Relaxed surfaces of Pr3Cu4Si4 (Immm)

Miller indices refer to the conventional cell with roughly a = 4.3 Å, b = 6.6 Å, c = 14.1 Å. A slab's termination, or an adsorbate's site, needn't be the most stable one. Unless it was free, the lattice is the bulk crystal's, which may come from another functional.

A (121) slab (16 Cu, 12 Pr and 16 Si atoms), relaxed in r2SCAN with the first 22 atoms held:
44
Lattice="8.126 0 0 -3.1298 9.6485 0 0 0 24.8489" pbc="T T F"
Cu 6.16 2.081 10.367
Si 6.603 4.609 10.576
Si 2.574 5.868 10.768
Pr 1.966 8.92 10.783
Cu 0.174 6.487 11.048
Pr 1.134 3.233 11.131
Cu -1.035 9.627 11.214
Si 7.82 0.598 11.494
Pr 5.298 7.194 11.479
Si 3.791 1.857 11.686
Cu 4.233 4.384 11.895
Cu -0.832 5.314 12.954
Si -0.389 7.842 13.163
Pr 6.23 2.504 13.37
Si 3.708 9.101 13.355
Cu 4.437 0.071 13.634
Pr 2.268 6.466 13.718
Cu 3.228 3.212 13.801
Pr 1.436 0.779 14.066
Si 0.828 3.83 14.08
Si 4.925 5.09 14.273
Cu 5.367 7.617 14.482
Cu 1.779 8.688 8.085
Si 5.425 1.333 8.24
Si 1.493 2.694 8.183
Pr 0.707 5.621 8.236
Pr 0.016 0.005 8.402
Cu -0.808 2.975 8.55
Pr 4.159 3.953 8.801
Cu 5.939 6.555 8.832
Si 3.484 6.983 8.775
Cu 3.062 1.055 9.071
Si -0.496 8.231 9.203
Si 3.898 1.468 15.646
Cu 0.34 8.644 15.778
Cu 5.588 3.143 16.017
Pr -0.758 5.745 16.048
Si -0.082 2.715 16.074
Cu 4.21 6.723 16.298
Pr 6.515 0.045 16.447
Pr 2.694 4.077 16.612
Si -2.024 8.366 16.609
Si 1.909 7.005 16.666
Cu 1.622 1.011 16.764

A (114) slab (20 Cu, 15 Pr and 20 Si atoms), relaxed in r2SCAN with the first 17 atoms held:
55
Lattice="7.9227 0 0 0.6908 10.1198 0 0 0 27.3964" pbc="T T F"
Si 1.635 0.268 11.528
Si 1.007 4.511 11.624
Cu 6.155 7.417 12.028
Cu 8.055 10.079 12.839
Si 4.59 2.864 13.243
Si 3.961 7.108 13.339
Cu 1.767 5.792 13.625
Pr 5.124 9.897 13.602
Pr 1.635 2.401 13.698
Pr 6.76 5.026 13.794
Cu 2.194 9.131 13.771
Si 7.923 7.815 14.058
Si 6.603 1.939 14.153
Cu 3.829 4.844 14.557
Cu 5.729 7.506 15.369
Si 2.264 0.292 15.773
Si 1.635 4.535 15.868
Si 1.127 7.885 8.173
Si 7.819 2.037 8.399
Pr 1.18 4.752 8.447
Cu 4.168 5.158 8.404
Pr 2.368 0.239 8.57
Pr 6.191 7.529 8.595
Cu 5.459 1.247 8.928
Cu 6.147 3.783 8.866
Si 3.835 2.868 8.953
Si 3.229 7.227 9.008
Cu 8.09 9.862 9.182
Cu 1.772 2.552 10.386
Si 6.92 5.423 10.614
Si 6.245 9.629 10.762
Cu 4.048 8.522 10.981
Cu 3.863 1.504 11.159
Pr 6.84 2.287 11.211
Pr 3.951 4.986 11.218
Pr 1.125 7.619 11.242
Pr 4.353 2.516 16.185
Cu 7.33 3.299 16.237
Pr 2.837 7.304 16.154
Pr 7.933 9.937 16.178
Cu 7.836 6.401 16.415
Si 5.639 5.293 16.635
Si 4.964 9.5 16.782
Cu 1.498 2.251 17.01
Cu 3.794 5.061 18.215
Si 7.358 1.935 18.443
Si 0.733 7.695 18.388
Cu 5.047 1.02 18.53
Cu 5.734 3.556 18.468
Pr 0.903 4.564 18.827
Pr 5.693 7.393 18.801
Pr 2.091 0.051 18.95
Si 3.374 2.766 18.998
Cu 7.716 9.765 18.993
Si 2.834 7.038 19.223

A (011) slab (8 Cu, 6 Pr and 8 Si atoms), relaxed in r2SCAN with the first 8 atoms held:
22
Lattice="4.2929 0 0 2.1464 7.8373 0 0 0 25.9952" pbc="T T F"
Si 4.293 0.074 11.276
Si 2.146 3.734 11.913
Cu 2.146 1.245 12.082
Pr 4.293 5.97 12.187
Pr 4.293 2.516 13.808
Cu 2.146 7.241 13.914
Si 2.146 4.752 14.082
Si 2.146 0.575 14.719
Pr 2.147 7.529 7.734
Si 2.146 1.816 7.986
Cu 2.147 4.2 8.254
Si 4.293 5.685 8.887
Cu 2.147 0.201 9.839
Pr 4.293 2.813 9.879
Cu 2.147 5.598 10.177
Cu 2.146 2.889 15.818
Pr 4.293 5.674 16.116
Cu 4.293 0.449 16.156
Si 4.293 2.801 17.108
Cu 2.146 4.286 17.742
Si 2.147 6.67 18.009
Pr 2.146 0.957 18.262

A (001) slab (8 Cu, 6 Pr and 8 Si atoms), relaxed in r2SCAN with the first 8 atoms held:
22
Lattice="4.2929 0 0 0 6.6589 0 0 0 27.842" pbc="T T F"
Si 0 0 11.832
Cu 2.146 1.227 12.55
Cu 2.146 5.432 12.55
Pr 0 3.329 12.967
Pr 0 0 14.875
Si 2.146 2.131 14.875
Si 2.146 4.527 14.875
Pr 0 3.329 16.783
Pr 2.146 3.329 7.636
Si 0 1.18 7.851
Si 0 5.478 7.851
Pr 2.146 0 9.697
Cu 0 2.113 10.097
Cu 0 4.546 10.097
Si 2.146 3.329 10.778
Cu 2.146 1.229 17.263
Cu 2.146 5.43 17.263
Si 0 0 17.985
Si 2.146 3.329 19.144
Cu 0 2.069 19.361
Cu 0 4.59 19.361
Pr 2.146 0 20.088

A (121) slab (16 Cu, 12 Pr and 16 Si atoms), relaxed in RPBE with the first 22 atoms held:
44
Lattice="8.2149 0 0 -3.1507 9.7538 0 0 0 24.9517" pbc="T T F"
Cu 6.209 2.098 10.399
Si 6.669 4.655 10.603
Si 2.604 5.924 10.8
Pr 2.009 9.001 10.817
Cu 0.171 6.56 11.07
Pr 1.144 3.259 11.166
Cu -1.034 9.711 11.262
Si 7.898 0.594 11.533
Pr 5.342 7.271 11.515
Si 3.833 1.863 11.729
Cu 4.293 4.42 11.933
Cu -0.862 5.357 13.019
Si -0.402 7.914 13.222
Pr 6.303 2.507 13.436
Si 3.748 9.183 13.419
Cu 4.465 0.066 13.689
Pr 2.287 6.518 13.785
Cu 3.26 3.217 13.882
Pr 1.422 0.776 14.134
Si 0.827 3.853 14.152
Si 4.977 5.122 14.349
Cu 5.437 7.679 14.552
Cu 1.83 8.769 8.047
Si 5.481 1.345 8.226
Si 1.506 2.729 8.178
Pr 0.747 5.68 8.246
Pr 0.01 0.007 8.446
Cu -0.834 3.019 8.519
Pr 4.196 3.988 8.824
Cu 6.01 6.616 8.798
Si 3.531 7.046 8.784
Cu 3.092 1.056 9.048
Si -0.488 8.305 9.209
Si 3.919 1.472 15.743
Cu 0.339 8.721 15.903
Pr -0.765 5.79 16.128
Si -0.1 2.731 16.168
Cu 5.636 3.161 16.153
Cu 4.265 6.758 16.433
Pr 6.572 0.016 16.506
Pr 2.684 4.097 16.706
Si -2.05 8.432 16.725
Si 1.925 7.048 16.773
Cu 1.601 1.008 16.905

A (121) slab with H added as an adsorbate (16 Cu, 1 H, 12 Pr and 16 Si atoms), relaxed in RPBE with the first 22 atoms held:
45
Lattice="8.2149 0 0 -3.1507 9.7538 0 0 0 24.9517" pbc="T T F"
Cu 1.83 8.769 6.797
Si 1.506 2.729 6.928
Si 5.481 1.345 6.976
Pr 0.747 5.68 6.996
Pr 0.01 0.007 7.196
Cu -0.834 3.019 7.269
Cu 6.01 6.616 7.548
Si 3.531 7.046 7.534
Pr 4.196 3.988 7.574
Cu 3.092 1.056 7.798
Si -0.488 8.305 7.959
Cu 6.209 2.098 9.149
Si 6.669 4.655 9.353
Si 2.604 5.924 9.55
Pr 2.009 9.001 9.567
Cu 0.171 6.56 9.82
Pr 1.144 3.259 9.916
Cu -1.034 9.711 10.012
Si 7.898 0.594 10.283
Pr 5.342 7.271 10.265
Si 3.833 1.863 10.479
Cu 4.293 4.42 10.683
Si -0.326 7.948 11.843
Cu -0.837 5.424 11.924
Si 3.82 9.152 12.214
Pr 6.323 2.466 12.283
Pr 2.293 6.5 12.553
Cu 3.301 3.245 12.661
Cu 1.417 9.593 12.659
Pr 1.512 0.777 12.804
Si 0.854 3.845 13.037
Si 5.033 5.185 12.998
Cu 5.684 7.624 13.147
Si 4.018 1.437 14.485
Cu 0.354 8.691 14.852
Si 0.022 2.629 14.973
Cu 4.301 6.822 15.008
Pr -0.819 5.639 15.072
Cu 5.777 2.976 15.273
Pr 3.495 9.731 15.299
Si -1.994 8.398 15.391
Pr 2.9 4.102 15.492
Cu 1.753 0.958 15.599
Si 1.957 7.008 15.554
H 5.358 4.298 16.155

A (121) slab with H added as an adsorbate (16 Cu, 1 H, 12 Pr and 16 Si atoms), relaxed in RPBE with the first 22 atoms held:
45
Lattice="8.2149 0 0 -3.1507 9.7538 0 0 0 24.9517" pbc="T T F"
Cu 1.83 8.769 6.797
Si 1.506 2.729 6.928
Si 5.481 1.345 6.976
Pr 0.747 5.68 6.996
Pr 0.01 0.007 7.196
Cu -0.834 3.019 7.269
Cu 6.01 6.616 7.548
Si 3.531 7.046 7.534
Pr 4.196 3.988 7.574
Cu 3.092 1.056 7.798
Si -0.488 8.305 7.959
Cu 6.209 2.098 9.149
Si 6.669 4.655 9.353
Si 2.604 5.924 9.55
Pr 2.009 9.001 9.567
Cu 0.171 6.56 9.82
Pr 1.144 3.259 9.916
Cu -1.034 9.711 10.012
Si 7.898 0.594 10.283
Pr 5.342 7.271 10.265
Si 3.833 1.863 10.479
Cu 4.293 4.42 10.683
Cu -0.847 5.425 11.89
Si -0.347 7.929 11.89
Pr 6.334 2.478 12.192
Si 3.8 9.169 12.223
Pr 2.315 6.504 12.539
Cu 3.296 3.25 12.659
Cu 1.391 9.626 12.667
Pr 1.492 0.775 12.817
Si 0.847 3.854 12.995
Si 5 5.107 13.225
Cu 5.6 7.651 13.172
Si 3.962 1.473 14.525
Cu 5.678 3.17 14.924
Pr -0.718 5.792 14.931
Cu 0.333 8.796 14.941
Si -0.059 2.724 14.963
Cu 4.337 6.772 15.096
Pr 6.657 0.074 15.281
Si -2.038 8.427 15.445
Pr 2.742 4.099 15.472
Si 1.985 7.116 15.506
Cu 1.652 1.014 15.618
H 1.434 6.063 16.581

A (121) slab with H added as an adsorbate (16 Cu, 1 H, 12 Pr and 16 Si atoms), relaxed in RPBE with the first 22 atoms held:
45
Lattice="8.2149 0 0 -3.1507 9.7538 0 0 0 24.9517" pbc="T T F"
Cu 1.83 8.769 6.797
Si 1.506 2.729 6.928
Si 5.481 1.345 6.976
Pr 0.747 5.68 6.996
Pr 0.01 0.007 7.196
Cu -0.834 3.019 7.269
Cu 6.01 6.616 7.548
Si 3.531 7.046 7.534
Pr 4.196 3.988 7.574
Cu 3.092 1.056 7.798
Si -0.488 8.305 7.959
Cu 6.209 2.098 9.149
Si 6.669 4.655 9.353
Si 2.604 5.924 9.55
Pr 2.009 9.001 9.567
Cu 0.171 6.56 9.82
Pr 1.144 3.259 9.916
Cu -1.034 9.711 10.012
Si 7.898 0.594 10.283
Pr 5.342 7.271 10.265
Si 3.833 1.863 10.479
Cu 4.293 4.42 10.683
Cu -0.848 5.422 11.883
Si -0.356 7.931 11.928
Pr 6.342 2.498 12.182
Si 3.789 9.178 12.195
Cu 1.371 9.747 12.533
Cu 3.289 3.235 12.648
Pr 2.297 6.545 12.585
Pr 1.448 0.799 12.804
Si 0.846 3.866 13.015
Si 4.984 5.089 13.205
Cu 5.634 7.664 13.153
Si 3.933 1.433 14.485
Cu 0.253 8.637 14.53
Cu 5.666 3.098 14.925
Si -0.069 2.691 14.969
Pr -0.769 5.735 14.954
Cu 4.332 6.726 15.011
Pr 3.462 9.746 15.269
Si -2.045 8.387 15.442
Pr 2.745 4.024 15.484
Cu 1.635 0.963 15.599
Si 1.972 7.106 15.577
H 2.188 8.02 16.811

A (121) slab (16 Cu, 12 Pr and 16 Si atoms), relaxed in RPBE with the first 22 atoms held:
44
Lattice="8.2149 0 0 -3.1507 9.7538 0 0 0 24.9517" pbc="T T F"
Cu 1.83 8.769 6.797
Si 1.506 2.729 6.928
Si 5.481 1.345 6.976
Pr 0.747 5.68 6.996
Pr 0.01 0.007 7.196
Cu -0.834 3.019 7.269
Cu 6.01 6.616 7.548
Si 3.531 7.046 7.534
Pr 4.196 3.988 7.574
Cu 3.092 1.056 7.798
Si -0.488 8.305 7.959
Cu 6.209 2.098 9.149
Si 6.669 4.655 9.353
Si 2.604 5.924 9.55
Pr 2.009 9.001 9.567
Cu 0.171 6.56 9.82
Pr 1.144 3.259 9.916
Cu -1.034 9.711 10.012
Si 7.898 0.594 10.283
Pr 5.342 7.271 10.265
Si 3.833 1.863 10.479
Cu 4.293 4.42 10.683
Cu -0.855 5.426 11.898
Si -0.338 7.937 11.873
Pr 6.333 2.472 12.193
Si 3.808 9.16 12.212
Pr 2.311 6.512 12.548
Cu 3.288 3.251 12.657
Cu 1.394 9.624 12.663
Pr 1.487 0.778 12.811
Si 0.845 3.853 13.004
Si 5.005 5.108 13.22
Cu 5.646 7.634 13.16
Si 3.963 1.476 14.516
Cu 5.692 3.159 14.917
Cu 0.35 8.782 14.912
Si -0.051 2.705 14.966
Pr -0.704 5.789 14.968
Cu 4.331 6.799 15.067
Pr 6.625 0.039 15.291
Si -2.031 8.43 15.423
Pr 2.753 4.119 15.483
Si 1.991 7.083 15.545
Cu 1.667 1.004 15.615
